Relaxed surfaces of LaKF4 (P-6)

Miller indices refer to the conventional cell with roughly a = 6.5 Å, c = 7.6 Å. A slab's termination, or an adsorbate's site, needn't be the most stable one. Unless it was free, the lattice is the bulk crystal's, which may come from another functional.

A (0001) slab with F4K4 beyond the crystal's formula (F52K16La12), relaxed in r2SCAN:
80
Lattice="6.5149 0 0 0 11.2842 0 0 0 30.7782" pbc="T T F"
F 5.558 1.082 7.901
K 3.158 1.869 7.904
F 4.931 5.477 7.948
K 0.064 7.315 7.871
F 2.254 4.215 8.002
F 2.537 7.194 7.962
F 1.539 11.149 7.978
K 6.409 3.542 8.24
K 3.264 9.463 8.432
La 3.25 5.634 9.52
La 0.033 0.073 9.72
F 0.929 9.053 9.802
F 1.415 2.056 9.949
F 4.34 3.257 9.924
F 0.715 5.884 9.945
F 4.788 7.836 9.851
F 4.013 0.162 10.007
F 1.636 0.026 11.621
F 5.732 1.419 11.638
F 2.497 4.254 11.588
F 4.85 5.716 11.556
F 2.441 7.073 11.554
La 0.006 7.539 11.592
F 5.758 9.922 11.637
La 3.285 1.914 11.65
K 0.013 3.824 11.695
K 3.294 9.421 11.804
F 4.051 0.256 13.341
F 1.465 2.071 13.323
F 4.336 3.412 13.318
F 0.779 5.89 13.299
F 4.71 7.71 13.317
F 1.079 9.035 13.322
La 0.031 0.021 13.528
La 3.263 5.678 13.484
F 5.839 1.402 15.389
K 3.282 1.928 15.389
K 0.01 3.805 15.389
F 2.435 4.385 15.389
F 4.794 5.6 15.389
F 2.56 7.037 15.389
K 0.015 7.534 15.389
K 3.282 9.415 15.389
F 5.705 10.006 15.389
F 1.578 11.234 15.389
La 0.031 0.021 17.25
La 3.263 5.678 17.294
F 4.051 0.256 17.437
F 1.465 2.071 17.456
F 4.336 3.412 17.46
F 0.779 5.89 17.479
F 4.71 7.71 17.461
F 1.079 9.035 17.457
K 3.294 9.421 18.974
F 5.732 1.419 19.14
La 3.285 1.914 19.128
K 0.013 3.824 19.083
F 5.758 9.922 19.142
F 1.636 0.026 19.157
F 2.497 4.254 19.19
F 4.85 5.716 19.222
F 2.441 7.073 19.224
La 0.006 7.539 19.186
F 4.013 0.162 20.771
F 1.415 2.056 20.829
F 0.715 5.884 20.833
F 4.34 3.257 20.854
F 4.788 7.836 20.927
F 0.929 9.053 20.976
La 0.033 0.073 21.058
La 3.25 5.634 21.258
K 3.264 9.463 22.346
K 6.409 3.542 22.539
F 2.254 4.215 22.776
F 4.931 5.477 22.83
F 2.537 7.194 22.816
F 1.539 11.149 22.8
F 5.558 1.082 22.877
K 3.158 1.869 22.874
K 0.064 7.315 22.907

A (0001) slab with FK2 beyond the crystal's formula (F25K8La6, net moment 1 μB), relaxed in r2SCAN:
39
Lattice="6.5149 0 0 -3.2575 5.6421 0 0 0 30.7782" pbc="T T F"
K 3.402 1.932 7.794
F -0.644 1.448 7.997
F 2.503 4.244 7.994
K 0.087 3.765 8.265
La 3.2 5.639 9.653
F 3.949 0.207 9.893
F 1.511 1.994 9.855
F 4.372 3.379 9.949
F 1.574 0.026 11.623
F 5.665 1.373 11.59
La 3.23 1.884 11.602
F 2.426 4.234 11.59
K -0.044 3.761 11.727
F 3.999 0.228 13.308
F 1.405 2.054 13.311
F 4.273 3.376 13.312
La 6.486 0 13.509
F -0.733 1.371 15.389
K 3.227 1.882 15.389
K -0.027 3.761 15.389
F 2.394 4.348 15.389
F -1.747 5.568 15.389
La 6.486 0 17.27
F 3.999 0.228 17.47
F 1.405 2.054 17.467
F 4.273 3.376 17.466
K -0.044 3.761 19.051
F 1.574 0.026 19.155
F 5.665 1.373 19.188
La 3.23 1.884 19.176
F 2.426 4.234 19.188
F 4.372 3.379 20.83
F 3.949 0.207 20.885
F 1.511 1.994 20.923
La 3.2 5.639 21.125
K 0.087 3.765 22.513
F -0.644 1.448 22.781
F 2.503 4.244 22.784
K 3.402 1.932 22.984

A (0001) slab with F3K2 beyond the crystal's formula (F27K8La6, net moment 1 μB), relaxed in r2SCAN:
41
Lattice="6.5149 0 0 -3.2575 5.6421 0 0 0 30.7782" pbc="T T F"
F -0.774 1.444 7.935
K 3.257 1.881 7.852
F 2.394 4.25 7.935
F -1.62 5.59 7.935
K 0 3.761 8.343
La 0 0 9.628
F 3.982 0.219 9.929
F 1.456 2.084 9.929
F 4.335 3.339 9.929
F 1.604 0.02 11.6
F 5.695 1.379 11.6
La 3.257 1.881 11.62
F 2.473 4.243 11.6
K 0 3.761 11.742
F 4.025 0.222 13.319
F 1.437 2.046 13.319
F 4.311 3.374 13.319
La 0 0 13.506
F -0.705 1.37 15.389
K 3.257 1.881 15.389
K 0 3.761 15.389
F 2.423 4.347 15.389
F -1.718 5.567 15.389
La 0 0 17.272
F 4.025 0.222 17.459
F 1.437 2.046 17.459
F 4.311 3.374 17.459
K 0 3.761 19.037
F 1.604 0.02 19.178
F 5.695 1.379 19.178
La 3.257 1.881 19.158
F 2.473 4.243 19.178
F 3.982 0.219 20.849
F 1.456 2.084 20.849
F 4.335 3.339 20.849
La 0 0 21.15
K 0 3.761 22.436
F -0.774 1.444 22.843
F 2.394 4.25 22.843
F -1.62 5.59 22.843
K 3.257 1.881 22.926

A (0001) slab with F8K4 beyond the crystal's formula (F56K16La12), relaxed in r2SCAN:
84
Lattice="6.5149 0 0 0 11.2842 0 0 0 34.9514" pbc="T T F"
F 2.351 7.673 8.549
F 3.489 6.76 9.173
K 3.153 1.899 9.946
F 4.795 5.644 9.895
K 6.468 7.582 9.884
F 5.623 1.507 10.101
F 2.317 4.362 10.071
F 5.543 9.826 10.099
F 1.607 11.221 10.07
K 6.456 3.765 10.406
K 3.181 9.4 10.443
La 6.442 0.002 11.623
La 3.196 5.517 11.815
F 0.734 5.906 11.898
F 4.283 3.378 12.041
F 4.573 7.573 11.959
F 1.068 8.828 11.977
F 3.883 0.191 12.055
F 1.406 2.125 12.06
F 5.674 9.804 13.639
F 5.613 1.329 13.709
La 3.181 1.797 13.711
F 2.4 4.213 13.708
F 4.829 5.595 13.693
F 2.388 6.95 13.694
La 6.457 7.49 13.683
F 1.521 11.25 13.678
K 3.19 9.356 13.801
K 6.454 3.679 13.866
F 3.946 0.134 15.411
F 1.369 1.981 15.42
F 4.231 3.331 15.416
F 0.71 5.83 15.394
F 4.636 7.636 15.389
F 0.987 8.948 15.386
La 3.203 5.6 15.611
La 6.44 11.215 15.577
F 5.728 1.294 17.476
K 3.181 1.821 17.476
K 6.445 3.677 17.476
F 2.348 4.308 17.476
F 4.748 5.513 17.476
F 2.505 6.978 17.476
K 6.461 7.468 17.476
K 3.198 9.377 17.476
F 5.624 9.916 17.476
F 1.457 11.15 17.476
La 3.203 5.6 19.34
La 6.44 11.215 19.375
F 3.946 0.134 19.54
F 1.369 1.981 19.532
F 4.231 3.331 19.536
F 0.71 5.83 19.557
F 4.636 7.636 19.563
F 0.987 8.948 19.566
K 6.454 3.679 21.086
K 3.19 9.356 21.15
F 5.613 1.329 21.242
La 3.181 1.797 21.241
F 2.4 4.213 21.243
F 4.829 5.595 21.258
F 2.388 6.95 21.257
La 6.457 7.49 21.268
F 5.674 9.804 21.313
F 1.521 11.25 21.273
F 3.883 0.191 22.896
F 1.406 2.125 22.892
F 4.283 3.378 22.911
F 4.573 7.573 22.992
F 1.068 8.828 22.974
La 3.196 5.517 23.136
F 0.734 5.906 23.053
La 6.442 0.002 23.329
K 6.456 3.765 24.546
K 3.181 9.4 24.508
F 5.623 1.507 24.85
F 2.317 4.362 24.88
F 5.543 9.826 24.852
F 1.607 11.221 24.881
K 3.153 1.899 25.005
F 4.795 5.644 25.056
K 6.468 7.582 25.068
F 3.489 6.76 25.778
F 2.351 7.673 26.402

A (0001) slab with F12La4 beyond the crystal's formula (F44K8La12), relaxed in r2SCAN:
64
Lattice="6.5149 0 0 0 11.2842 0 0 0 30.7782" pbc="T T F"
F 6.51 0.005 7.594
La 6.497 11.262 9.7
F 4.185 3.484 9.844
La 3.235 5.582 9.824
F 0.921 5.84 9.839
F 4.623 7.441 9.816
F 0.953 9.009 9.946
F 4.088 0.226 9.961
F 1.4 1.949 9.982
K 3.228 9.373 11.377
K 6.503 3.709 11.467
F 5.678 1.376 11.642
La 3.227 1.809 11.575
F 2.438 4.244 11.607
F 4.839 5.584 11.587
F 2.469 6.982 11.588
La 6.503 7.505 11.555
F 5.664 9.819 11.619
F 1.593 11.228 11.639
F 3.998 0.185 13.298
F 1.425 2.003 13.291
F 4.258 3.357 13.286
F 0.769 5.857 13.251
F 4.698 7.605 13.262
F 1.017 8.938 13.264
La 3.247 5.606 13.537
La 6.483 11.234 13.508
F 5.767 1.31 15.389
K 3.221 1.841 15.389
K 6.49 3.683 15.389
F 2.387 4.322 15.389
F 4.794 5.521 15.389
F 2.551 6.989 15.389
K 6.51 7.477 15.389
K 3.241 9.395 15.389
F 5.673 9.923 15.389
F 1.503 11.171 15.389
La 3.247 5.606 17.241
La 6.483 11.234 17.27
F 3.998 0.185 17.48
F 1.425 2.003 17.487
F 4.258 3.357 17.492
F 0.769 5.857 17.527
F 4.698 7.605 17.516
F 1.017 8.938 17.515
F 5.678 1.376 19.136
F 1.593 11.228 19.139
La 3.227 1.809 19.203
F 2.438 4.244 19.171
F 4.839 5.584 19.191
F 2.469 6.982 19.19
La 6.503 7.505 19.224
F 5.664 9.819 19.159
K 6.503 3.709 19.311
K 3.228 9.373 19.401
F 4.088 0.226 20.817
F 1.4 1.949 20.796
F 0.953 9.009 20.832
F 4.185 3.484 20.934
F 0.921 5.84 20.94
La 3.235 5.582 20.954
F 4.623 7.441 20.962
La 6.497 11.262 21.079
F 6.51 0.005 23.184

A (0001) slab with F5La2 beyond the crystal's formula (F21K4La6, net moment 1 μB), relaxed in r2SCAN:
31
Lattice="6.5149 0 0 -3.2575 5.6421 0 0 0 27.0291" pbc="T T F"
La 0 0 7.902
F 4.158 0.257 8.032
F 1.401 1.913 8.032
F 4.214 3.472 8.032
K 0 3.761 9.532
F -0.788 1.401 9.737
La 3.257 1.881 9.688
F 2.439 4.259 9.737
F -1.65 5.624 9.737
F 4.032 0.248 11.398
F 1.456 2.026 11.398
F 4.284 3.368 11.398
La 0 0 11.649
F -0.705 1.372 13.515
K 3.257 1.881 13.515
K 0 3.761 13.515
F 2.422 4.345 13.515
F -1.717 5.567 13.515
La 0 0 15.38
F 4.032 0.248 15.631
F 1.456 2.026 15.631
F 4.284 3.368 15.631
F -0.788 1.401 17.292
La 3.257 1.881 17.341
F 2.439 4.259 17.292
F -1.65 5.624 17.292
K 0 3.761 17.497
F 4.158 0.257 18.997
F 1.401 1.913 18.997
F 4.214 3.472 18.997
La 0 0 19.127
